Relaxed crystal structures

PbGe7Te8 (R3m), relaxed in r2SCAN+rVV10:
{"group": "R3m", "cell": {"a": 8.447, "c": 22.03}, "sites": [["Pb", "3a", 0, 0, 0.994], ["Ge", "3a", 0, 0, 0.4923], ["Ge", "9b", 0.5017, 0.4983, 0.9844], ["Ge", "9b", 0.4993, 0.5007, 0.4872], ["Te", "3a", 0, 0, 0.2537], ["Te", "3a", 0, 0, 0.7543], ["Te", "9b", 0.1693, 0.8307, 0.0907], ["Te", "9b", 0.8266, 0.1734, 0.9168]]}

BiAs9Te6 (R3m), relaxed in r2SCAN+rVV10:
{"group": "R3m", "cell": {"a": 4.001, "c": 90.027}, "sites": [["Te", "3a", 0, 0, 0], ["Bi", "3a", 0, 0, 0.688], ["Te", "3a", 0, 0, 0.3795], ["As", "3a", 0, 0, 0.067], ["Te", "3a", 0, 0, 0.7513], ["As", "3a", 0, 0, 0.4446], ["As", "3a", 0, 0, 0.1249], ["Te", "3a", 0, 0, 0.8183], ["As", "3a", 0, 0, 0.5028], ["Te", "3a", 0, 0, 0.1902], ["As", "3a", 0, 0, 0.8778], ["Te", "3a", 0, 0, 0.5622], ["As", "3a", 0, 0, 0.2557], ["As", "3a", 0, 0, 0.9358], ["As", "3a", 0, 0, 0.6253], ["As", "3a", 0, 0, 0.3054]]}

PbGe7Te8 (R3m), relaxed in r2SCAN+rVV10:
{"group": "R3m", "cell": {"a": 4.212, "c": 87.648}, "sites": [["Pb", "3a", 0, 0, 0], ["Te", "3a", 0, 0, 0.6961], ["Ge", "3a", 0, 0, 0.3792], ["Te", "3a", 0, 0, 0.0698], ["Ge", "3a", 0, 0, 0.753], ["Te", "3a", 0, 0, 0.4437], ["Ge", "3a", 0, 0, 0.1269], ["Te", "3a", 0, 0, 0.8177], ["Ge", "3a", 0, 0, 0.5009], ["Te", "3a", 0, 0, 0.1917], ["Ge", "3a", 0, 0, 0.8748], ["Te", "3a", 0, 0, 0.5656], ["Ge", "3a", 0, 0, 0.2488], ["Te", "3a", 0, 0, 0.9394], ["Ge", "3a", 0, 0, 0.6226], ["Te", "3a", 0, 0, 0.3128]]}

PbGe10Te6 (R-3m), relaxed in r2SCAN+rVV10:
{"group": "R-3m", "cell": {"a": 4.171, "c": 90.463}, "sites": [["Pb", "3a", 0, 0, 0], ["Te", "6c", 0, 0, 0.6899], ["Ge", "6c", 0, 0, 0.3754], ["Te", "6c", 0, 0, 0.0608], ["Ge", "6c", 0, 0, 0.7471], ["Te", "6c", 0, 0, 0.4315], ["Ge", "6c", 0, 0, 0.4604], ["Ge", "6c", 0, 0, 0.1352], ["Ge", "6c", 0, 0, 0.1625]]}
